Relaxed crystal structures

GeSi2O6 (P42/mnm), relaxed in r2SCAN+rVV10:
{"group": "P4_2/mnm", "cell": {"a": 4.252, "c": 8.213}, "sites": [["Ge", "2a", 0, 0, 0], ["Si", "4e", 0, 0, 0.3332], ["O", "4f", 0.3141, 0.3141, 0], ["O", "8j", 0.3013, 0.3013, 0.3262]]}

BeAs2O6 (C2/c), relaxed in r2SCAN+rVV10:
{"group": "C2/c", "cell": {"a": 10.402, "b": 10.501, "c": 4.921, "beta": 120.49}, "sites": [["Be", "4e", 0, 0.2022, 0.25], ["As", "8f", 0.2218, 0.4065, 0.6117], ["O", "8f", 0.1127, 0.285, 0.5643], ["O", "8f", 0.0983, 0.1125, 0.1532], ["O", "8f", 0.1664, 0.4572, 0.2282]]}

GeSi2O6 (Pbcn), relaxed in r2SCAN+rVV10:
{"group": "Pbcn", "cell": {"a": 12.454, "b": 5.126, "c": 4.569}, "sites": [["Ge", "4c", 0, 0.1655, 0.25], ["Si", "8d", 0.1697, 0.3497, 0.7609], ["O", "8d", 0.0943, 0.3948, 0.4375], ["O", "8d", 0.0813, 0.1215, 0.9142], ["O", "8d", 0.2554, 0.1212, 0.5919]]}

Ge2SiO6 (C2/m), relaxed in r2SCAN+rVV10:
{"group": "C2/m", "cell": {"a": 13.432, "b": 2.802, "c": 4.37, "beta": 93.36}, "sites": [["Si", "2a", 0, 0, 0], ["Ge", "4i", 0.1563, 0.5, 0.5287], ["O", "4i", 0.0936, 0, 0.3047], ["O", "4i", 0.0598, 0.5, 0.8249], ["O", "4i", 0.2268, 0, 0.7217]]}

Ge2SiO6 (Pnma), relaxed in r2SCAN+rVV10:
{"group": "Pnma", "cell": {"a": 9.013, "b": 8.407, "c": 4.488}, "sites": [["Si", "4c", 0.1328, 0.25, 0.9521], ["Ge", "8d", 0.1365, 0.5833, 0.9562], ["O", "4c", 0.2313, 0.75, 0.1672], ["O", "8d", 0.2241, 0.4083, 0.1502], ["O", "4c", 0.0255, 0.75, 0.7899], ["O", "8d", 0.035, 0.4107, 0.7822]]}

GeSi2O6 (Pnma), relaxed in r2SCAN+rVV10:
{"group": "Pnma", "cell": {"a": 26.057, "b": 2.734, "c": 4.24}, "sites": [["Ge", "4c", 0.0489, 0.25, 0.9662], ["Si", "4c", 0.1315, 0.75, 0.47], ["Si", "4c", 0.2105, 0.25, 0.9674], ["O", "4c", 0.0135, 0.75, 0.7689], ["O", "4c", 0.0808, 0.75, 0.1869], ["O", "4c", 0.1013, 0.25, 0.6609], ["O", "4c", 0.1623, 0.25, 0.2733], ["O", "4c", 0.1796, 0.75, 0.7754], ["O", "4c", 0.2416, 0.75, 0.1586]]}

GeSi2O6 (Pnma), relaxed in r2SCAN:
{"group": "Pnma", "cell": {"a": 26.106, "b": 2.735, "c": 4.256}, "sites": [["Ge", "4c", 0.049, 0.25, 0.9662], ["Si", "4c", 0.1316, 0.75, 0.4702], ["Si", "4c", 0.2105, 0.25, 0.9677], ["O", "4c", 0.0136, 0.75, 0.7703], ["O", "4c", 0.081, 0.75, 0.1863], ["O", "4c", 0.1014, 0.25, 0.66], ["O", "4c", 0.1623, 0.25, 0.2744], ["O", "4c", 0.1796, 0.75, 0.7765], ["O", "4c", 0.2417, 0.75, 0.1582]]}

GeSi2O6 (Pnma), relaxed in r2SCAN:
{"group": "Pnma", "cell": {"a": 25.946, "b": 2.74, "c": 4.311}, "sites": [["Si", "4c", 0.0451, 0.25, 0.9745], ["Ge", "4c", 0.1273, 0.75, 0.4833], ["Si", "4c", 0.2106, 0.25, 0.9859], ["O", "4c", 0.0124, 0.75, 0.7911], ["O", "4c", 0.0745, 0.75, 0.175], ["O", "4c", 0.0939, 0.25, 0.6892], ["O", "4c", 0.1614, 0.25, 0.2846], ["O", "4c", 0.1793, 0.75, 0.8046], ["O", "4c", 0.2418, 0.75, 0.1791]]}

GeSi2O6 (Pnma), relaxed in r2SCAN+rVV10:
{"group": "Pnma", "cell": {"a": 25.881, "b": 2.739, "c": 4.297}, "sites": [["Si", "4c", 0.045, 0.25, 0.9721], ["Ge", "4c", 0.1273, 0.75, 0.4805], ["Si", "4c", 0.2106, 0.25, 0.9832], ["O", "4c", 0.0121, 0.75, 0.789], ["O", "4c", 0.0746, 0.75, 0.1721], ["O", "4c", 0.0937, 0.25, 0.686], ["O", "4c", 0.1615, 0.25, 0.2817], ["O", "4c", 0.1792, 0.75, 0.8015], ["O", "4c", 0.2419, 0.75, 0.1763]]}

GeSi2O6 (C2), relaxed in r2SCAN+rVV10:
{"group": "C2", "cell": {"a": 8.556, "b": 4.84, "c": 5.457, "beta": 90.47}, "sites": [["Ge", "2a", 0, 0, 0], ["Si", "4c", 0.2282, 0.3124, 0.6625], ["O", "4c", 0.0598, 0.2075, 0.7576], ["O", "4c", 0.1491, 0.7887, 0.1098], ["O", "4c", 0.2113, 0.626, 0.5648]]}
